Relaxed crystal structures

Cs3V13O28F12 (I-43m), relaxed in r2SCAN:
{"group": "I-43m", "cell": {"a": 11.821}, "sites": [["Cs", "6b", 0, 0.5, 0.5], ["V", "2a", 0, 0, 0], ["V", "24g", 0.2063, 0.2063, -0.0008], ["O", "8c", 0.0827, 0.0827, 0.0827], ["O", "24g", 0.0968, 0.0968, -0.2493], ["O", "24g", 0.3003, 0.3003, -0.0103], ["F", "24g", 0.1234, 0.1234, 0.2812]]}

LiNiVO4 (P4122), relaxed in r2SCAN:
{"group": "P4_122", "cell": {"a": 5.77, "c": 8.19}, "sites": [["Li", "4a", 0, 0.2384, 0], ["Ni", "4b", 0.5, 0.2424, 0], ["V", "4c", 0.2537, 0.2537, 0.375], ["O", "8d", 0.008, 0.2567, 0.2581], ["O", "8d", 0.4972, 0.2566, 0.248]]}

NaNiVO4 (P4122), relaxed in r2SCAN:
{"group": "P4_122", "cell": {"a": 5.967, "c": 8.413}, "sites": [["Na", "4a", 0, 0.2446, 0], ["Ni", "4b", 0.5, 0.2475, 0], ["V", "4c", 0.2624, 0.2624, 0.375], ["O", "8d", 0.0158, 0.2743, 0.273], ["O", "8d", 0.4895, 0.2721, 0.2424]]}

LiNiVO4 (Imma), relaxed in r2SCAN:
{"group": "Imma", "cell": {"a": 5.744, "b": 5.843, "c": 8.105}, "sites": [["Ni", "4a", 0, 0, 0], ["Li", "4d", 0.25, 0.25, 0.75], ["V", "4e", 0, 0.25, 0.3736], ["O", "8h", 0, 0.0137, 0.2512], ["O", "8i", 0.2485, 0.25, 0.0025]]}

AgNiVO4 (P4122), relaxed in r2SCAN:
{"group": "P4_122", "cell": {"a": 6.084, "c": 8.56}, "sites": [["Ag", "4a", 0, 0.2314, 0], ["Ni", "4b", 0.5, 0.249, 0], ["V", "4c", 0.2705, 0.2705, 0.375], ["O", "8d", 0.0235, 0.2851, 0.2812], ["O", "8d", 0.489, 0.279, 0.2393]]}

Pb3Mn2V3O12F (P63/m), relaxed in r2SCAN:
{"group": "P6_3/m", "cell": {"a": 10.116, "c": 6.599}, "sites": [["Mn", "4f", "1/3", "2/3", 0.0106], ["Pb", "6h", 0.2461, 0.0418, 0.25], ["V", "6h", 0.4328, 0.4063, 0.25], ["O", "6h", 0.3815, 0.5434, 0.25], ["O", "6h", 0.6297, 0.4733, 0.25], ["O", "12i", 0.3578, 0.2865, 0.0485], ["F", "2b", 0, 0, 0]]}

Ca2Pb3V3O12F (P63/m), no spin, relaxed in r2SCAN:
{"group": "P6_3/m", "cell": {"a": 10.101, "c": 6.938}, "sites": [["Ca", "4f", "1/3", "2/3", 0.005], ["Pb", "6h", 0.2439, 0.027, 0.25], ["V", "6h", 0.4249, 0.3937, 0.25], ["O", "6h", 0.3649, 0.5221, 0.25], ["O", "6h", 0.6228, 0.4796, 0.25], ["O", "12i", 0.3608, 0.2751, 0.0542], ["F", "2b", 0, 0, 0]]}

NaPdVO4 (P4122), relaxed in r2SCAN:
{"group": "P4_122", "cell": {"a": 5.797, "c": 11.146}, "sites": [["Na", "4a", 0, 0.2296, 0], ["Pd", "4b", 0.5, 0.2192, 0], ["V", "4c", 0.2792, 0.2792, 0.375], ["O", "8d", 0.0311, 0.2746, 0.287], ["O", "8d", 0.5229, 0.2806, 0.2896]]}

NaNiVO4 (Imma), relaxed in r2SCAN:
{"group": "Imma", "cell": {"a": 5.803, "b": 6.102, "c": 8.432}, "sites": [["Ni", "4a", 0, 0, 0], ["Na", "4d", 0.25, 0.25, 0.75], ["V", "4e", 0, 0.25, 0.3677], ["O", "8h", 0, 0.0296, 0.2466], ["O", "8i", 0.2472, 0.25, 0.0142]]}

KNiV3O9 (P-6c2), relaxed in PBEsol:
{"group": "P-6c2", "cell": {"a": 7.049, "c": 9.967}, "sites": [["K", "2e", "2/3", "1/3", 0], ["Ni", "2c", "1/3", "2/3", 0], ["V", "6k", 0.0734, 0.294, 0.25], ["O", "6k", 0.265, 0.1984, 0.25], ["O", "12l", 0.1024, 0.4391, 0.113]]}

NaNiV3O9 (Ama2), relaxed in PBEsol:
{"group": "Ama2", "cell": {"a": 9.95, "b": 7.051, "c": 12.164}, "sites": [["Na", "4a", 0, 0, 0], ["Ni", "4a", 0, 0, 0.2786], ["V", "4b", 0.25, 0.0792, 0.4643], ["V", "4b", 0.25, 0.1845, 0.7226], ["V", "4b", 0.25, 0.2447, 0.1473], ["O", "4b", 0.25, 0.2375, 0.5784], ["O", "4b", 0.25, 0.3392, 0.0129], ["O", "4b", 0.25, 0.4329, 0.2427], ["O", "8c", 0.112, 0.1118, 0.159], ["O", "8c", 0.1126, 0.1205, 0.3916], ["O", "8c", 0.1137, 0.2742, 0.7798]]}

CsNiV3O9 (P-6c2), relaxed in r2SCAN:
{"group": "P-6c2", "cell": {"a": 7.229, "c": 10.057}, "sites": [["Cs", "2e", "2/3", "1/3", 0], ["Ni", "2c", "1/3", "2/3", 0], ["V", "6k", 0.0812, 0.2919, 0.25], ["O", "6k", 0.2603, 0.1875, 0.25], ["O", "12l", 0.1132, 0.4357, 0.1157]]}

CsNiV3O9 (P-6c2), relaxed in PBEsol:
{"group": "P-6c2", "cell": {"a": 7.18, "c": 10.007}, "sites": [["Cs", "2e", "2/3", "1/3", 0], ["Ni", "2c", "1/3", "2/3", 0], ["V", "6k", 0.0824, 0.2929, 0.25], ["O", "6k", 0.2628, 0.1885, 0.25], ["O", "12l", 0.1154, 0.438, 0.1143]]}
